Relaxed structures from a DFT study of these cases:
- (cyclopentadienyl)tris(dimethylamido)hafnium adsorbed on a full inhibitor layer of C6H6 (bound by C6H6 → C6H6*; 2.5 per nm²) on bare Ru(0001)
- the reaction HfCp(NMe2)3 → C11H22HfN3* + H* (by C-H scission; HfCp(NMe2)3 = (cyclopentadienyl)tris(dimethylamido)hafnium) at a full inhibitor layer of C6H6 (bound by C6H6 → C6H6*; 2.5 per nm²) on bare Ru(0001)
- the reaction HfCp(NMe2)3 → Hf(C5H5)(NMe2)2* + NMe2* (HfCp(NMe2)3 = (cyclopentadienyl)tris(dimethylamido)hafnium) at a full inhibitor layer of C6H6 (bound by C6H6 → C6H6*; 2.5 per nm²) on bare Ru(0001)
- (cyclopentadienyl)tris(dimethylamido)hafnium adsorbed on a full inhibitor layer of C6H6 (bound by C6H6 → C6H6*; 2.5 per nm²), less one molecule per cell, on bare Ru(0001)
- the reaction HfCp(NMe2)3 → C11H22HfN3* + H* (by C-H scission; HfCp(NMe2)3 = (cyclopentadienyl)tris(dimethylamido)hafnium) at a full inhibitor layer of C6H6 (bound by C6H6 → C6H6*; 2.5 per nm²), less one molecule per cell, on bare Ru(0001)

They can include metastable forms and reference structures, such as a clean host or a free molecule. Learned potentials proposed many of the starting structures, and made any amorphous part.

A slab (C35H47HfN3Ru100), relaxed in r2SCAN+rVV10 with the first 50 atoms held:
186
Lattice="13.485 0 0 -6.7425 11.6784 0 0 0 30" pbc="T T F"
Ru 0 1.557 6
Ru 2.697 1.557 6
Ru 5.394 1.557 6
Ru 8.091 1.557 6
Ru 10.788 1.557 6
Ru -1.349 3.893 6
Ru 1.348 3.893 6
Ru 4.045 3.893 6
Ru 6.742 3.893 6
Ru 9.439 3.893 6
Ru -2.697 6.229 6
Ru 0 6.229 6
Ru 2.697 6.229 6
Ru 5.394 6.229 6
Ru 8.091 6.229 6
Ru -4.046 8.564 6
Ru -1.349 8.564 6
Ru 1.348 8.564 6
Ru 4.045 8.564 6
Ru 6.742 8.564 6
Ru -5.394 10.9 6
Ru -2.697 10.9 6
Ru 0 10.9 6
Ru 2.697 10.9 6
Ru 5.394 10.9 6
Ru 1.348 0.779 8.126
Ru 4.045 0.779 8.126
Ru 6.742 0.779 8.126
Ru 9.439 0.779 8.126
Ru 12.136 0.779 8.126
Ru 0 3.114 8.126
Ru 2.697 3.114 8.126
Ru 5.394 3.114 8.126
Ru 8.091 3.114 8.126
Ru 10.788 3.114 8.126
Ru -1.349 5.45 8.126
Ru 1.348 5.45 8.126
Ru 4.045 5.45 8.126
Ru 6.742 5.45 8.126
Ru 9.439 5.45 8.126
Ru -2.697 7.786 8.126
Ru 0 7.786 8.126
Ru 2.697 7.786 8.126
Ru 5.394 7.786 8.126
Ru 8.091 7.786 8.126
Ru -4.046 10.121 8.126
Ru -1.349 10.121 8.126
Ru 1.348 10.121 8.126
Ru 4.045 10.121 8.126
Ru 6.742 10.121 8.126
Ru 5.39 1.546 10.245
Ru 2.705 1.552 10.226
Ru 10.788 1.567 10.227
Ru -1.351 3.888 10.239
Ru 1.351 3.897 10.246
Ru 9.451 3.893 10.243
Ru 0.012 6.222 10.235
Ru 5.386 6.238 10.245
Ru -4.044 8.56 10.242
Ru -1.358 8.556 10.232
Ru 1.346 8.578 10.236
Ru 4.052 8.566 10.239
Ru 6.735 8.56 10.226
Ru -5.395 10.903 10.248
Ru -2.7 10.906 10.241
Ru 2.694 10.897 10.247
Ru -0.003 1.555 10.25
Ru 8.097 1.573 10.261
Ru 4.058 3.881 10.263
Ru 6.743 3.893 10.266
Ru -2.709 6.234 10.251
Ru 2.697 6.212 10.254
Ru 8.074 6.225 10.264
Ru 0.016 10.907 10.253
Ru 5.399 10.898 10.251
Ru 1.331 0.749 12.268
Ru 6.786 0.771 12.274
Ru 9.444 0.801 12.279
Ru 12.174 0.775 12.268
Ru 0.032 3.062 12.335
Ru 2.717 3.092 12.278
Ru 1.324 5.398 12.345
Ru 4.021 5.418 12.277
Ru -1.378 5.494 12.337
Ru 9.427 5.488 12.275
Ru 2.672 7.735 12.336
Ru -2.724 7.828 12.334
Ru 0.001 7.785 12.255
Ru 8.072 7.777 12.281
Ru -4.098 10.126 12.332
Ru -1.285 10.123 12.334
Ru 1.413 10.125 12.348
Ru 4.082 10.176 12.342
Ru 6.732 10.151 12.269
Ru 4.016 0.742 12.373
Ru 5.405 3.057 12.397
Ru 8.134 3.146 12.397
Ru 10.835 3.112 12.364
Ru 6.696 5.47 12.395
Ru 5.374 7.821 12.362
C -1.981 3.504 14.429
C -1.895 4.966 14.449
C 0.631 4.966 14.423
C 3.377 7.549 14.448
C 4.694 8.189 14.426
C -2.689 8.597 14.403
C -3.932 9.364 14.433
C -1.469 9.399 14.444
C 2.14 9.749 14.426
C -1.494 10.821 14.444
C -2.738 11.594 14.432
C 6.268 2.529 14.479
C -0.693 2.82 14.458
C 7.694 2.812 14.512
C 0.549 3.508 14.465
C 5.317 3.589 14.513
C 8.134 4.166 14.48
C 5.785 4.963 14.481
C 7.177 5.26 14.514
C -0.653 5.659 14.457
C 2.166 8.291 14.46
C 4.661 9.648 14.461
C 3.451 10.395 14.474
C -3.957 10.786 14.463
H -4.831 8.83 14.726
H 5.949 1.563 14.842
H -0.693 1.779 14.767
H 1.433 2.961 14.788
H 9.13 4.376 14.846
H -2.763 5.523 14.792
H 5.105 5.72 14.844
H 3.317 6.52 14.79
H -0.659 6.688 14.805
H 1.273 7.778 14.805
H -0.563 8.919 14.8
H 5.568 10.162 14.768
H -4.87 11.266 14.804
H -0.591 11.316 14.79
H 3.494 11.431 14.803
H 8.351 2.052 14.925
H 4.329 3.399 14.921
H 7.502 6.204 14.941
H 10.725 3.053 15.046
H 1.439 5.416 15.003
H -2.681 7.676 14.989
H 5.464 7.725 15.043
H 1.348 10.235 14.999
H 3.985 0.809 15.059
H 13.373 0.136 15.848
H 7.08 8.985 16.018
H 2.012 1.236 16.351
H -4.131 7.782 16.82
C 13.208 0.114 16.941
H -2.999 9.956 16.861
C 7.255 8.521 16.977
H 12.726 1.068 17.205
H 5.757 10.991 17.153
C 1.832 1.079 17.428
C 8.451 7.896 17.401
H -1.758 10.977 17.582
N -5.776 11.614 17.656
H 1.376 2.006 17.809
H -1.707 9.221 17.831
C -2.385 10.088 17.756
H 2.796 0.941 17.919
C 6.332 8.476 18.047
H 5.327 8.872 18.04
C 8.265 7.466 18.738
Hf -5.224 10.008 18.798
N -3.208 10.25 18.936
C 6.957 7.824 19.135
H 9.002 6.96 19.345
H -1.792 11.415 19.979
H 6.513 7.643 20.102
C -2.402 10.508 20.109
H 0.187 0.768 20.199
H -1.704 9.682 20.316
N -5.796 10.552 20.674
H -3.035 10.651 20.985
C 0.288 0.105 21.058
H 8.371 8.753 21.531
H 6.026 11.596 21.468
H 0.857 0.636 21.836
C 7.834 9.664 21.808
H 6.861 9.367 22.23
H -5.08 10.143 22.617

A slab (C35H47HfN3Ru100), relaxed in r2SCAN+rVV10 with the first 50 atoms held:
186
Lattice="13.485 0 0 -6.7425 11.6784 0 0 0 30" pbc="T T F"
Ru 0 1.557 6
Ru 2.697 1.557 6
Ru 5.394 1.557 6
Ru 8.091 1.557 6
Ru 10.788 1.557 6
Ru -1.349 3.893 6
Ru 1.348 3.893 6
Ru 4.045 3.893 6
Ru 6.742 3.893 6
Ru 9.439 3.893 6
Ru -2.697 6.229 6
Ru 0 6.229 6
Ru 2.697 6.229 6
Ru 5.394 6.229 6
Ru 8.091 6.229 6
Ru -4.046 8.564 6
Ru -1.349 8.564 6
Ru 1.348 8.564 6
Ru 4.045 8.564 6
Ru 6.742 8.564 6
Ru -5.394 10.9 6
Ru -2.697 10.9 6
Ru 0 10.9 6
Ru 2.697 10.9 6
Ru 5.394 10.9 6
Ru 1.348 0.779 8.126
Ru 4.045 0.779 8.126
Ru 6.742 0.779 8.126
Ru 9.439 0.779 8.126
Ru 12.136 0.779 8.126
Ru 0 3.114 8.126
Ru 2.697 3.114 8.126
Ru 5.394 3.114 8.126
Ru 8.091 3.114 8.126
Ru 10.788 3.114 8.126
Ru -1.349 5.45 8.126
Ru 1.348 5.45 8.126
Ru 4.045 5.45 8.126
Ru 6.742 5.45 8.126
Ru 9.439 5.45 8.126
Ru -2.697 7.786 8.126
Ru 0 7.786 8.126
Ru 2.697 7.786 8.126
Ru 5.394 7.786 8.126
Ru 8.091 7.786 8.126
Ru -4.046 10.121 8.126
Ru -1.349 10.121 8.126
Ru 1.348 10.121 8.126
Ru 4.045 10.121 8.126
Ru 6.742 10.121 8.126
Ru 5.389 1.546 10.243
Ru -0.002 1.555 10.249
Ru 2.704 1.553 10.226
Ru 10.787 1.566 10.227
Ru -1.351 3.889 10.237
Ru 1.35 3.898 10.246
Ru 9.45 3.893 10.241
Ru 0.012 6.222 10.236
Ru 5.387 6.237 10.242
Ru -4.042 8.561 10.243
Ru -1.358 8.555 10.232
Ru 1.347 8.578 10.237
Ru 4.051 8.566 10.24
Ru 6.734 8.56 10.228
Ru -5.394 10.903 10.249
Ru -2.701 10.907 10.241
Ru 2.693 10.897 10.246
Ru 5.398 10.898 10.25
Ru 8.097 1.573 10.26
Ru 4.057 3.881 10.262
Ru 6.743 3.892 10.27
Ru -2.709 6.235 10.252
Ru 2.697 6.213 10.255
Ru 8.075 6.226 10.26
Ru 0.015 10.907 10.253
Ru 1.332 0.749 12.267
Ru 6.784 0.77 12.273
Ru 9.439 0.799 12.279
Ru 12.175 0.776 12.267
Ru 0.03 3.06 12.333
Ru 2.719 3.095 12.278
Ru 1.322 5.398 12.348
Ru 4.021 5.419 12.274
Ru -1.379 5.494 12.339
Ru 9.427 5.486 12.271
Ru 2.673 7.735 12.34
Ru -2.725 7.829 12.338
Ru 0.001 7.785 12.255
Ru 8.073 7.776 12.278
Ru -4.104 10.124 12.337
Ru -1.291 10.122 12.33
Ru 1.411 10.122 12.347
Ru 4.082 10.178 12.344
Ru 6.729 10.152 12.267
Ru 4.014 0.746 12.374
Ru 5.407 3.061 12.401
Ru 8.133 3.144 12.399
Ru 10.834 3.11 12.359
Ru 6.698 5.471 12.399
Ru 5.378 7.827 12.362
C -1.992 3.476 14.427
C -1.911 4.939 14.445
C 0.612 4.949 14.419
C 3.423 7.563 14.448
C 4.724 8.237 14.428
C -2.725 8.604 14.411
C -1.497 9.399 14.433
C 2.134 9.732 14.424
C -1.512 10.823 14.435
C -2.751 11.6 14.432
C 6.23 2.562 14.49
C -0.704 2.795 14.458
C 7.667 2.786 14.511
C 0.533 3.491 14.457
C 5.334 3.667 14.509
C 8.167 4.119 14.482
C 5.857 5.021 14.484
C 7.26 5.253 14.51
C -0.673 5.64 14.458
C 2.192 8.274 14.462
C -3.964 9.38 14.452
C 4.656 9.696 14.467
C 3.427 10.41 14.472
C -3.973 10.801 14.467
H -0.697 1.752 14.772
H 1.419 2.948 14.769
H -2.782 5.493 14.784
H 3.388 6.531 14.785
H -0.684 6.666 14.814
H 1.312 7.742 14.814
H -4.869 8.861 14.765
H -0.589 8.911 14.778
H 5.55 10.229 14.786
H -4.885 11.297 14.789
H -0.607 11.318 14.771
H 3.438 11.449 14.795
H 5.869 1.618 14.875
H 8.298 2 14.913
H 4.335 3.524 14.9
H 9.168 4.285 14.851
H 5.211 5.802 14.855
H 7.632 6.189 14.914
H 10.713 3.019 15.038
H 1.423 5.396 15
H -2.721 7.689 15.007
H 5.512 7.796 15.041
H 1.329 10.201 14.993
H 3.978 0.816 15.058
H 2.952 2.58 16.021
H 1.094 0.965 16.244
H 7.4 0.407 16.459
H -1.927 9.397 16.948
C 3.02 2.578 17.121
H -4.53 9.883 17.181
H -0.087 10.639 17.151
C 1.251 1.016 17.334
H 6.742 2.626 17.258
H 4.054 2.828 17.377
C 0.275 11.638 17.391
H 2.374 3.393 17.485
N 2.628 1.294 17.664
H 0.585 1.812 17.703
H 0.92 0.073 17.769
C -2.446 9.589 17.875
N 5.982 0.778 17.985
C -3.828 9.842 17.999
H 1.145 11.537 18.061
C 6.514 2.116 18.207
Hf 4.097 0.318 18.7
H 7.45 2.077 18.787
H 5.808 2.733 18.767
C -1.87 9.657 19.168
H -0.825 9.52 19.407
C -4.112 10.072 19.365
H -5.078 10.313 19.786
H 2.297 2.521 20.101
C -2.901 9.952 20.091
N 4.099 1.492 20.367
C 3.075 2.388 20.854
H 5.929 0.644 20.964
H 3.493 3.377 21.096
H -2.786 10.078 21.157
C 5.156 1.32 21.343
H 5.645 2.276 21.579
H 2.599 2.011 21.774
H 4.781 0.904 22.292

A slab (C35H47HfN3Ru100), relaxed in r2SCAN+rVV10 with the first 50 atoms held:
186
Lattice="13.485 0 0 -6.7425 11.6784 0 0 0 30" pbc="T T F"
Ru 0 1.557 6
Ru 2.697 1.557 6
Ru 5.394 1.557 6
Ru 8.091 1.557 6
Ru 10.788 1.557 6
Ru -1.349 3.893 6
Ru 1.348 3.893 6
Ru 4.045 3.893 6
Ru 6.742 3.893 6
Ru 9.439 3.893 6
Ru -2.697 6.229 6
Ru 0 6.229 6
Ru 2.697 6.229 6
Ru 5.394 6.229 6
Ru 8.091 6.229 6
Ru -4.046 8.564 6
Ru -1.349 8.564 6
Ru 1.348 8.564 6
Ru 4.045 8.564 6
Ru 6.742 8.564 6
Ru -5.394 10.9 6
Ru -2.697 10.9 6
Ru 0 10.9 6
Ru 2.697 10.9 6
Ru 5.394 10.9 6
Ru 1.348 0.779 8.126
Ru 4.045 0.779 8.126
Ru 6.742 0.779 8.126
Ru 9.439 0.779 8.126
Ru 12.136 0.779 8.126
Ru 0 3.114 8.126
Ru 2.697 3.114 8.126
Ru 5.394 3.114 8.126
Ru 8.091 3.114 8.126
Ru 10.788 3.114 8.126
Ru -1.349 5.45 8.126
Ru 1.348 5.45 8.126
Ru 4.045 5.45 8.126
Ru 6.742 5.45 8.126
Ru 9.439 5.45 8.126
Ru -2.697 7.786 8.126
Ru 0 7.786 8.126
Ru 2.697 7.786 8.126
Ru 5.394 7.786 8.126
Ru 8.091 7.786 8.126
Ru -4.046 10.121 8.126
Ru -1.349 10.121 8.126
Ru 1.348 10.121 8.126
Ru 4.045 10.121 8.126
Ru 6.742 10.121 8.126
Ru 2.713 1.549 10.246
Ru 5.388 1.541 10.248
Ru -0.024 1.566 10.248
Ru 10.783 1.553 10.213
Ru -1.345 3.9 10.244
Ru 9.439 3.903 10.241
Ru -2.695 6.23 10.241
Ru 0.002 6.226 10.238
Ru 2.703 6.215 10.248
Ru 5.392 6.235 10.242
Ru -1.354 8.55 10.239
Ru 1.341 8.571 10.227
Ru 4.051 8.567 10.236
Ru 6.739 8.56 10.234
Ru -5.388 10.908 10.247
Ru 2.701 10.902 10.236
Ru 5.404 10.919 10.242
Ru 8.093 1.568 10.258
Ru 1.354 3.892 10.261
Ru 4.055 3.878 10.267
Ru 6.743 3.896 10.257
Ru 8.088 6.227 10.252
Ru -4.041 8.561 10.251
Ru -2.703 10.902 10.251
Ru 0.02 10.902 10.252
Ru 1.316 0.825 12.295
Ru 6.798 0.764 12.277
Ru 9.446 0.788 12.297
Ru 2.709 3.12 12.291
Ru 10.805 3.137 12.286
Ru 0.002 3.192 12.297
Ru 1.351 5.414 12.286
Ru 4.015 5.423 12.278
Ru 9.489 5.447 12.286
Ru -1.342 5.467 12.286
Ru -0.004 7.746 12.276
Ru 2.673 7.73 12.324
Ru -2.705 7.793 12.349
Ru 8.071 7.778 12.288
Ru -1.274 10.12 12.331
Ru 1.425 10.113 12.34
Ru 6.746 10.103 12.251
Ru 4.095 10.166 12.342
Ru 4.038 0.734 12.379
Ru 12.219 0.787 12.416
Ru 5.4 3.059 12.386
Ru 8.131 3.142 12.373
Ru 6.718 5.472 12.387
Ru 5.368 7.806 12.351
Ru -4.093 10.123 12.37
H 10.826 1.58 13.345
H 0.961 0.998 14.09
C -0.177 0.684 14.262
C 3.332 7.481 14.434
C 4.659 8.095 14.409
C -2.624 8.508 14.426
C -1.401 9.303 14.432
C 4.646 9.551 14.443
C 2.13 9.703 14.424
C -2.657 11.497 14.441
C 6.387 2.519 14.477
C 7.796 2.862 14.508
H 0.253 3.219 14.475
C 5.387 3.531 14.516
C 8.183 4.233 14.46
C 5.801 4.921 14.475
C 7.179 5.282 14.506
C 2.136 8.246 14.452
C -3.857 9.273 14.492
C 3.453 10.322 14.472
C -3.872 10.689 14.518
C -1.415 10.727 14.452
H -1.542 3.197 14.558
H 6.661 11.331 14.619
H 6.114 1.527 14.813
H 9.195 4.495 14.762
H 5.081 5.651 14.82
H 3.242 6.449 14.76
H 1.239 7.734 14.783
H -4.756 8.752 14.815
H -0.493 8.805 14.756
H 5.542 10.023 14.817
H -0.507 11.22 14.789
H 3.526 11.345 14.831
H 8.491 2.121 14.887
H 4.408 3.301 14.925
H 7.468 6.246 14.913
H -4.76 11.171 14.899
H 4.074 0.739 15.028
H -2.6 7.563 14.968
H 5.428 7.626 15.025
H 1.352 10.192 15.014
C -0.623 2.897 15.098
N -0.564 1.492 15.368
H -0.745 5.847 15.591
H 1.462 4.742 15.741
H -0.555 3.494 16.009
H 1.906 2.143 16.184
C -0.028 6.171 16.341
H 6.911 9.013 16.348
C 1.215 5.549 16.423
H 10.327 2.851 16.477
H 4.598 8.832 16.992
H -5.586 10.336 16.997
H 3.121 1.257 17.123
H -1.293 7.724 17.121
C 2.212 1.875 17.198
C -0.329 7.233 17.189
C 7.033 9.704 17.198
Hf 12.706 0.864 17.328
C 2.155 5.989 17.349
H 9.497 0.493 17.431
C 10.655 2.391 17.398
H 3.125 5.507 17.407
N 5.831 10.5 17.402
H 2.492 2.799 17.728
C 4.729 9.619 17.746
H 3.787 10.159 17.814
C 10.221 1.144 17.901
N 1.157 1.157 17.881
C 0.617 7.681 18.106
H 7.257 9.085 18.08
H -1.342 3.854 18.192
C 1.858 7.059 18.187
C 11.613 2.917 18.296
H 4.912 9.116 18.71
H 0.385 8.515 18.758
H 2.596 7.41 18.899
H 2.463 0.051 19.12
C 10.906 0.898 19.115
C 1.588 0.715 19.192
C 11.769 1.992 19.359
H 10.803 0.022 19.738
H 0.795 0.152 19.696
H 1.868 1.558 19.842
H -1.054 2.107 20.203

A slab (C35H47HfN3Ru100), relaxed in r2SCAN+rVV10 with the first 50 atoms held:
186
Lattice="13.485 0 0 -6.7425 11.6784 0 0 0 30" pbc="T T F"
Ru 0 1.557 6
Ru 2.697 1.557 6
Ru 5.394 1.557 6
Ru 8.091 1.557 6
Ru 10.788 1.557 6
Ru -1.349 3.893 6
Ru 1.348 3.893 6
Ru 4.045 3.893 6
Ru 6.742 3.893 6
Ru 9.439 3.893 6
Ru -2.697 6.229 6
Ru 0 6.229 6
Ru 2.697 6.229 6
Ru 5.394 6.229 6
Ru 8.091 6.229 6
Ru -4.046 8.564 6
Ru -1.349 8.564 6
Ru 1.348 8.564 6
Ru 4.045 8.564 6
Ru 6.742 8.564 6
Ru -5.394 10.9 6
Ru -2.697 10.9 6
Ru 0 10.9 6
Ru 2.697 10.9 6
Ru 5.394 10.9 6
Ru 1.348 0.779 8.126
Ru 4.045 0.779 8.126
Ru 6.742 0.779 8.126
Ru 9.439 0.779 8.126
Ru 12.136 0.779 8.126
Ru 0 3.114 8.126
Ru 2.697 3.114 8.126
Ru 5.394 3.114 8.126
Ru 8.091 3.114 8.126
Ru 10.788 3.114 8.126
Ru -1.349 5.45 8.126
Ru 1.348 5.45 8.126
Ru 4.045 5.45 8.126
Ru 6.742 5.45 8.126
Ru 9.439 5.45 8.126
Ru -2.697 7.786 8.126
Ru 0 7.786 8.126
Ru 2.697 7.786 8.126
Ru 5.394 7.786 8.126
Ru 8.091 7.786 8.126
Ru -4.046 10.121 8.126
Ru -1.349 10.121 8.126
Ru 1.348 10.121 8.126
Ru 4.045 10.121 8.126
Ru 6.742 10.121 8.126
Ru -0.015 1.557 10.249
Ru 2.707 1.556 10.245
Ru 8.084 1.559 10.247
Ru 10.789 1.552 10.205
Ru -1.341 3.892 10.249
Ru 6.742 3.894 10.231
Ru 9.442 3.897 10.249
Ru 0.006 6.239 10.233
Ru -4.039 8.565 10.244
Ru -1.349 8.56 10.239
Ru 1.338 8.564 10.243
Ru 4.05 8.563 10.244
Ru 6.746 8.556 10.245
Ru -2.698 10.894 10.238
Ru 2.698 10.895 10.246
Ru 5.399 1.551 10.262
Ru 1.354 3.891 10.251
Ru 4.049 3.895 10.271
Ru -2.694 6.226 10.258
Ru 2.704 6.224 10.254
Ru 5.39 6.234 10.252
Ru 8.087 6.227 10.255
Ru -5.386 10.895 10.258
Ru 0.001 10.899 10.272
Ru 5.393 10.908 10.255
Ru 1.33 0.801 12.304
Ru 4.018 0.775 12.284
Ru 6.788 0.766 12.304
Ru 9.47 0.793 12.279
Ru 2.696 3.119 12.286
Ru 5.378 3.083 12.345
Ru 10.821 3.116 12.289
Ru 0.003 3.172 12.307
Ru -1.338 5.429 12.28
Ru 1.331 5.434 12.284
Ru 3.994 5.431 12.293
Ru 9.489 5.409 12.29
Ru 6.755 5.453 12.342
Ru -0.006 7.752 12.281
Ru 8.099 7.776 12.287
Ru 6.749 10.083 12.253
Ru 1.371 10.153 12.297
Ru 4.025 10.153 12.342
Ru 12.221 0.781 12.426
Ru 8.145 3.106 12.357
Ru -2.702 7.722 12.39
Ru 2.677 7.744 12.374
Ru 5.401 7.799 12.39
Ru -4.084 10.131 12.405
Ru -1.295 10.139 12.399
H 10.844 1.576 13.391
H 1.146 0.608 14.087
C -0.038 0.558 14.229
H -0.651 3.248 14.278
C 6.722 2.281 14.408
C 8.177 4.275 14.425
C 2.766 9.676 14.409
C 8.035 2.859 14.498
C 5.55 3.105 14.498
C 5.715 4.53 14.458
C 7.016 5.142 14.466
C 3.454 7.302 14.468
C 4.855 7.693 14.499
C -3.403 8.045 14.463
C -1.973 8.054 14.458
C 2.421 8.278 14.487
C 5.165 9.084 14.457
C -4.136 9.309 14.469
C -1.243 9.318 14.465
C 4.135 10.091 14.481
C -3.42 10.546 14.481
C -1.963 10.552 14.477
H 6.589 11.214 14.604
H 6.634 1.224 14.669
H 1.088 2.924 14.689
H 9.138 4.703 14.71
H 2.006 10.411 14.684
H 8.856 2.242 14.84
H 4.864 5.121 14.773
H 3.19 6.309 14.812
H -1.459 7.178 14.837
H 6.151 9.376 14.801
H 4.631 2.692 14.902
H 7.146 6.114 14.928
H -3.905 7.175 14.875
H 1.441 7.998 14.852
H -5.133 9.299 14.899
H -0.242 9.312 14.885
H 4.373 11.074 14.868
H -3.908 11.416 14.905
H -1.48 11.421 14.91
C 0.052 2.804 15.05
H 5.549 7.044 15.014
N -0.265 1.44 15.323
H -0.054 5.675 15.749
H -0.068 3.44 15.931
H 10.745 3.132 15.986
H 2.066 4.482 16.174
H 2.203 1.845 16.379
C 0.619 6.032 16.523
C 1.817 5.363 16.756
H 9.563 0.892 16.866
H 6.87 8.965 16.902
C 10.857 2.701 16.972
H -0.628 7.693 17.079
H 4.534 9 17.067
Hf 12.752 1.024 17.285
C 0.305 7.171 17.259
C 10.244 1.512 17.433
C 2.362 1.648 17.441
H -5.634 10.373 17.362
H 3.127 0.858 17.523
H 3.661 10.453 17.548
N 5.759 10.676 17.466
C 6.936 9.823 17.589
C 2.705 5.837 17.715
C 4.572 9.882 17.721
H 2.787 2.555 17.898
H 3.642 5.319 17.889
C -1.799 3.194 18.005
H -1.184 4.083 17.965
N 1.129 1.247 18.081
C 1.198 7.649 18.213
C 2.397 6.982 18.44
H 7.028 9.408 18.604
C 10.689 1.274 18.756
H 0.958 8.541 18.779
H 4.556 9.513 18.759
C 11.582 2.311 19.11
H 3.093 7.357 19.182
H 10.408 0.44 19.381
C 1.342 0.953 19.484
H 2.107 0.173 19.615
H 0.424 0.585 19.953
H 1.676 1.838 20.047
H -1.391 2.42 20.055

A slab (C24H24Ru100), relaxed in r2SCAN+rVV10 with the first 50 atoms held:
148
Lattice="13.485 0 0 -6.7425 11.6784 0 0 0 22.5" pbc="T T F"
Ru 0 1.557 6
Ru 2.697 1.557 6
Ru 5.394 1.557 6
Ru 8.091 1.557 6
Ru 10.788 1.557 6
Ru -1.349 3.893 6
Ru 1.348 3.893 6
Ru 4.045 3.893 6
Ru 6.742 3.893 6
Ru 9.439 3.893 6
Ru -2.697 6.229 6
Ru 0 6.229 6
Ru 2.697 6.229 6
Ru 5.394 6.229 6
Ru 8.091 6.229 6
Ru -4.046 8.564 6
Ru -1.349 8.564 6
Ru 1.348 8.564 6
Ru 4.045 8.564 6
Ru 6.742 8.564 6
Ru -5.394 10.9 6
Ru -2.697 10.9 6
Ru 0 10.9 6
Ru 2.697 10.9 6
Ru 5.394 10.9 6
Ru 1.348 0.779 8.126
Ru 4.045 0.779 8.126
Ru 6.742 0.779 8.126
Ru 9.439 0.779 8.126
Ru 12.136 0.779 8.126
Ru 0 3.114 8.126
Ru 2.697 3.114 8.126
Ru 5.394 3.114 8.126
Ru 8.091 3.114 8.126
Ru 10.788 3.114 8.126
Ru -1.349 5.45 8.126
Ru 1.348 5.45 8.126
Ru 4.045 5.45 8.126
Ru 6.742 5.45 8.126
Ru 9.439 5.45 8.126
Ru -2.697 7.786 8.126
Ru 0 7.786 8.126
Ru 2.697 7.786 8.126
Ru 5.394 7.786 8.126
Ru 8.091 7.786 8.126
Ru -4.046 10.121 8.126
Ru -1.349 10.121 8.126
Ru 1.348 10.121 8.126
Ru 4.045 10.121 8.126
Ru 6.742 10.121 8.126
Ru 2.699 1.556 10.248
Ru 8.088 1.562 10.247
Ru 10.79 1.559 10.221
Ru -1.34 3.892 10.248
Ru 6.744 3.893 10.229
Ru 9.442 3.899 10.248
Ru 0.004 6.231 10.246
Ru -4.041 8.563 10.244
Ru -1.349 8.562 10.239
Ru 1.341 8.564 10.249
Ru 4.043 8.567 10.235
Ru 6.742 8.562 10.243
Ru -2.702 10.896 10.239
Ru 0.003 1.559 10.254
Ru 5.395 1.555 10.259
Ru 1.349 3.891 10.255
Ru 4.049 3.897 10.265
Ru -2.695 6.225 10.262
Ru 2.699 6.22 10.258
Ru 5.385 6.233 10.252
Ru 8.088 6.228 10.253
Ru -5.395 10.9 10.264
Ru 0.001 10.9 10.274
Ru 2.7 10.892 10.256
Ru 5.398 10.892 10.255
Ru 1.32 0.802 12.296
Ru 4.011 0.78 12.286
Ru 6.775 0.772 12.303
Ru 9.47 0.803 12.264
Ru 12.15 0.819 12.287
Ru 0.01 3.11 12.306
Ru 2.673 3.101 12.298
Ru 5.383 3.094 12.332
Ru 10.847 3.096 12.282
Ru -1.335 5.409 12.292
Ru 1.323 5.423 12.3
Ru 4 5.435 12.295
Ru 9.474 5.419 12.293
Ru 6.747 5.461 12.347
Ru -0.006 7.758 12.281
Ru 5.394 7.793 12.34
Ru 8.098 7.787 12.284
Ru 1.371 10.151 12.307
Ru 6.749 10.15 12.294
Ru 8.163 3.102 12.373
Ru -2.697 7.724 12.391
Ru 2.68 7.75 12.377
Ru -4.099 10.143 12.401
Ru -1.298 10.146 12.396
Ru 4.042 10.18 12.367
C 6.797 2.338 14.402
C 8.26 4.322 14.407
C 5.153 9.326 14.433
C 2.722 9.737 14.412
C 8.113 2.903 14.509
C 5.623 3.167 14.474
C 5.798 4.597 14.459
C 7.1 5.193 14.466
C 3.579 7.414 14.476
C 4.954 7.9 14.46
C -3.395 8.052 14.464
C -1.965 8.085 14.461
C 2.479 8.314 14.494
C -4.151 9.302 14.466
C -1.261 9.363 14.468
C 4.061 10.244 14.516
C -3.463 10.555 14.477
C -2.005 10.584 14.468
H 6.695 1.28 14.66
H 9.227 4.742 14.692
H 6.137 9.713 14.702
H 1.912 10.414 14.696
H 4.958 5.191 14.797
H 3.386 6.412 14.846
H -1.436 7.219 14.847
H 8.93 2.293 14.877
H 4.714 2.758 14.9
H 7.237 6.168 14.92
H -3.88 7.177 14.884
H 1.528 7.967 14.878
H -5.151 9.272 14.886
H -0.264 9.376 14.897
H 4.238 11.252 14.874
H -3.977 11.419 14.887
H -1.534 11.465 14.893
H 5.696 7.311 14.986
H 0.286 4.591 15.156
H 2.307 3.206 15.352
C 1.056 4.868 15.871
C 2.202 4.085 15.984
H 0.007 6.597 16.597
C 0.906 5.994 16.672
C 3.193 4.431 16.897
H 4.082 3.818 16.996
C 1.904 6.351 17.573
C 3.047 5.569 17.686
H 1.79 7.236 18.188
H 3.824 5.843 18.39
